Relaxed structures: In0.4375Ga0.5625As/In0.4375Al0.5625P on In0.25Ga0.75As(001)

Each layer is strained to the substrate's lattice, and an alloy is one quasirandom cell.

A superlattice of the two layers (Al14As24Ga14In20P24), relaxed in r2SCAN:
96
Lattice="8.1459 0 0 0 8.1459 0 0 0 34.2979" pbc="T T T"
In 8.11 4.108 0.742
Ga 4.108 4.103 0.778
Ga 4.109 8.113 0.814
In 8.111 8.11 0.754
As 2.131 4.153 2.196
As 2.116 8.061 2.232
As 6.012 4.087 2.305
As 6.031 8.135 2.343
In 2.077 2.05 3.729
Ga 6.057 2.057 3.712
Ga 2.087 6.089 3.682
Ga 6.067 6.093 3.718
As 0.009 6.026 5.033
As 8.031 2.128 5.148
As 4.071 6.108 5.159
As 4.18 2.033 5.273
Ga 4.1 4.106 6.6
Ga 8.105 4.114 6.579
Ga 4.11 8.108 6.609
In 8.111 8.113 6.608
As 2.037 4.076 7.928
As 2.145 0.003 8.028
As 6.093 4.179 8.045
As 6.001 8.042 8.144
In 2.104 2.068 9.597
In 6.056 2.063 9.601
In 2.093 6.083 9.595
Ga 6.054 6.084 9.597
As 8.041 6.102 10.995
As 0.009 2.041 11.112
As 4.18 6.084 11.191
As 4.08 2.054 11.309
Ga 4.112 8.109 12.632
In 8.11 8.106 12.647
Ga 4.112 4.105 12.667
In 8.109 4.11 12.665
As 2.145 4.183 14.103
As 2.148 8.032 14.08
As 5.998 0.004 14.195
As 6.001 4.067 14.218
In 2.112 2.028 15.574
Ga 6.022 2.029 15.619
Ga 2.124 6.114 15.592
Ga 6.038 6.115 15.586
As 8.143 6.115 16.849
As 8.056 2.031 16.958
As 4.095 6.12 17.104
As 4.152 2.023 17.213
Al 4.101 4.102 18.534
In 8.109 4.111 18.509
In 8.111 8.108 18.52
Al 4.103 8.113 18.579
P 2.137 4.169 19.859
P 2.122 8.05 19.902
P 5.998 4.087 19.969
P 6.019 8.132 20.011
In 2.084 2.054 21.291
Al 6.064 2.056 21.273
Al 2.081 6.09 21.255
Al 6.064 6.091 21.283
P 0.003 6.008 22.491
P 8.031 2.136 22.604
P 4.069 6.108 22.625
P 4.194 2.037 22.739
Al 8.111 4.107 23.943
Al 4.1 4.105 23.962
Al 4.103 8.113 23.966
In 8.107 8.111 23.956
P 2.04 4.074 25.181
P 2.142 0.003 25.276
P 6.097 4.188 25.296
P 5.993 8.038 25.392
In 2.092 2.064 26.749
In 6.06 2.062 26.749
In 2.091 6.086 26.747
Al 6.066 6.09 26.748
P 8.04 6.104 28.051
P 0.004 2.041 28.169
P 4.191 6.087 28.236
P 4.075 2.053 28.352
Al 4.105 4.103 29.603
In 8.106 4.11 29.619
Al 4.105 8.112 29.571
In 8.107 8.108 29.603
P 2.152 4.191 30.945
P 2.156 8.027 30.924
P 5.981 0.003 31.04
P 5.983 4.069 31.062
In 2.113 2.03 32.313
Al 6.036 2.029 32.35
Al 2.112 6.116 32.331
Al 6.046 6.115 32.322
P 8.14 6.117 33.478
P 8.052 2.029 33.588
P 4.096 6.118 33.729
P 4.169 2.027 33.836
